Relaxed crystal structures

Sb5Se (Imm2), relaxed in r2SCAN+rVV10:
{"group": "Imm2", "cell": {"a": 4.281, "b": 13.289, "c": 6.116}, "sites": [["Sb", "2a", 0, 0, 0], ["Sb", "4d", 0, 0.3287, 0.018], ["Sb", "4d", 0, 0.3294, 0.5431], ["Se", "2a", 0, 0, 0.5748]]}

SrPtSb2 (Cmcm), relaxed in r2SCAN+rVV10:
{"group": "Cmcm", "cell": {"a": 4.686, "b": 18.097, "c": 5.011}, "sites": [["Sr", "4c", 0, 0.1066, 0.25], ["Pt", "4c", 0, 0.3147, 0.25], ["Sb", "4c", 0, 0.4602, 0.25], ["Sb", "4c", 0, 0.745, 0.25]]}

La4Ni3Sb8 (I-42m), relaxed in r2SCAN+rVV10:
{"group": "I-42m", "cell": {"a": 6.219, "c": 19.925}, "sites": [["La", "8i", 0.2491, 0.2491, 0.12], ["Ni", "2a", 0, 0, 0], ["Ni", "4c", 0, 0.5, 0], ["Sb", "4d", 0, 0.5, 0.25], ["Sb", "4e", 0, 0, 0.2497], ["Sb", "8i", 0.2447, 0.2447, 0.44]]}

NaZnSb2 (Pmmn), relaxed in r2SCAN+rVV10:
{"group": "Pmmn", "origin": 2, "cell": {"a": 4.13, "b": 4.137, "c": 12.228}, "sites": [["Na", "2a", 0.25, 0.25, 0.2342], ["Zn", "2b", 0.25, 0.75, 0.5004], ["Sb", "2a", 0.25, 0.25, 0.6439], ["Sb", "2b", 0.25, 0.75, 0.973]]}

LiSrSb2 (Pnma), relaxed in r2SCAN+rVV10:
{"group": "Pnma", "cell": {"a": 24.952, "b": 3.964, "c": 4.617}, "sites": [["Sr", "4c", 0.1143, 0.25, 0.2197], ["Li", "4c", 0.2584, 0.25, 0.7198], ["Sb", "4c", 0.0081, 0.25, 0.7139], ["Sb", "4c", 0.3253, 0.25, 0.2201]]}

LiSrSb2 (P4/nmm), relaxed in r2SCAN+rVV10:
{"group": "P4/nmm", "origin": 2, "cell": {"a": 4.258, "c": 12.578}, "sites": [["Sr", "2c", 0.25, 0.25, 0.2272], ["Li", "2b", 0.75, 0.25, 0.5], ["Sb", "2a", 0.75, 0.25, 0], ["Sb", "2c", 0.25, 0.25, 0.6482]]}
